Relaxed surfaces of Ba2SbBr (R-3m)

Miller indices refer to the conventional cell with roughly a = 4.9 Å, c = 23.9 Å. A slab's termination, or an adsorbate's site, needn't be the most stable one. Unless it was free, the lattice is the bulk crystal's, which may come from another functional.

A (0001) slab (8 Ba, 4 Br and 4 Sb atoms), relaxed in r2SCAN:
16
Lattice="5.025 0 0 0 8.7036 0 0 0 31.4571" pbc="T T F"
Br 0 0.128 8.156
Ba 2.513 7.45 9.877
Ba 0 2.719 10.13
Sb 0 5.802 11.66
Sb 2.513 1.43 11.972
Ba 2.513 4.44 13.557
Ba 0 8.593 13.697
Br 0 2.978 15.717
Br 2.513 7.177 15.74
Ba 2.513 1.561 17.76
Ba 0 5.715 17.9
Sb 0 0.021 19.485
Sb 2.513 4.352 19.797
Ba 2.513 7.435 21.327
Ba 0 2.704 21.58
Br 2.513 1.323 23.301

A (0001) slab (4 Ba, 2 Br and 2 Sb atoms), relaxed in r2SCAN with the first 3 atoms held:
8
Lattice="5.025 0 0 -2.5125 4.3518 0 0 0 29.3601" pbc="T T F"
Sb 2.513 1.451 11.814
Ba 0 0 13.632
Br 0 2.901 15.729
Br 0 0 8.204
Ba 0 2.901 9.652
Ba 2.513 1.451 17.582
Sb 0 0 19.532
Ba 0 2.901 21.233

A (10-14) slab (10 Ba, 5 Br and 5 Sb atoms), relaxed in r2SCAN:
20
Lattice="5.025 0 0 0 9.7444 0 0 0 29.9512" pbc="T T F"
Ba 0 4.918 8.042
Sb 2.513 7.125 7.961
Br 2.513 2.392 8.087
Ba 0 9.461 8.094
Br 0 4.854 11.447
Ba 2.513 7.412 11.386
Sb 0 9.728 11.484
Ba 2.513 2.305 11.552
Ba 0 0.267 14.887
Sb 2.513 2.591 14.976
Br 2.513 7.464 14.976
Ba 0 4.916 15.064
Ba 2.513 2.877 18.399
Br 0 0.328 18.504
Sb 0 5.199 18.467
Ba 2.513 7.515 18.565
Ba 0 0.265 21.909
Br 2.513 2.79 21.864
Ba 0 5.466 21.857
Sb 2.513 7.803 21.99

A (10-17) slab (24 Ba, 12 Br and 12 Sb atoms), relaxed in r2SCAN:
48
Lattice="10.0501 0 0 -2.5125 12.8216 0 0 0 31.7425" pbc="T T F"
Br -0.004 6.877 8.032
Ba 2.348 4.628 8.695
Ba 7.705 4.62 8.701
Sb 5.019 2.464 9.154
Sb 0.01 2.309 9.34
Ba 2.575 0.292 9.94
Ba 7.483 0.31 9.941
Br 7.473 10.732 10.617
Br 2.56 10.767 10.664
Ba -0.008 8.193 11.157
Ba 5.031 8.288 11.425
Sb 2.526 5.965 11.833
Sb 7.523 5.955 11.84
Ba 5.02 3.7 12.363
Ba 0.005 3.7 12.48
Br 2.553 1.241 13.212
Br 7.5 1.241 13.214
Ba 7.537 11.623 13.95
Ba 2.515 11.64 14.045
Sb -0.002 9.369 14.464
Sb 5.028 9.365 14.599
Ba 2.485 7.114 15.057
Ba 7.566 7.112 15.064
Br 0.004 4.694 15.879
Br 5.021 4.681 15.864
Ba 2.54 2.261 16.685
Ba 7.509 2.263 16.679
Sb 10.047 0.01 17.143
Sb 5.027 0.006 17.278
Ba -0.003 10.557 17.698
Ba 5.026 10.574 17.793
Br 2.472 8.134 18.531
Br 7.575 8.134 18.528
Ba 5.02 5.675 19.263
Ba 0.005 5.675 19.38
Sb 2.499 3.41 19.91
Sb 7.552 3.421 19.902
Ba -0.006 1.087 20.318
Ba 5.033 1.182 20.586
Br -0.048 11.43 21.079
Br 5.089 11.465 21.126
Ba 2.45 9.083 21.802
Ba 7.592 9.065 21.801
Sb 5.015 7.066 22.403
Sb 0.006 6.911 22.588
Ba 2.677 4.747 23.047
Ba 7.371 4.755 23.042
Br 5.029 2.498 23.711

A (1 0 -1 10) slab (14 Ba, 7 Br and 7 Sb atoms), relaxed in r2SCAN:
28
Lattice="5.025 0 0 0 16.4836 0 0 0 30.0215" pbc="T T F"
Ba 0 8.001 8.003
Sb 2.513 5.976 8.828
Br 0 14.359 9.034
Ba 0 4.013 9.944
Ba 2.513 12.395 9.931
Sb 0 10.008 10.694
Br 2.513 1.902 10.957
Ba 2.513 7.919 11.751
Ba 0 15.947 11.967
Br 0 5.612 12.915
Sb 2.513 13.799 12.99
Ba 0 11.669 13.775
Ba 2.513 3.285 14.119
Sb 0 1.165 15.011
Br 2.513 9.407 15.011
Ba 2.513 15.528 15.902
Ba 0 7.144 16.246
Sb 2.513 5.014 17.032
Br 0 13.201 17.106
Ba 0 2.867 18.054
Ba 2.513 10.894 18.271
Br 2.513 0.428 19.064
Sb 0 8.805 19.327
Ba 2.513 6.418 20.09
Ba 0 14.8 20.078
Br 0 4.454 20.988
Sb 2.513 12.837 21.194
Ba 0 10.812 22.019
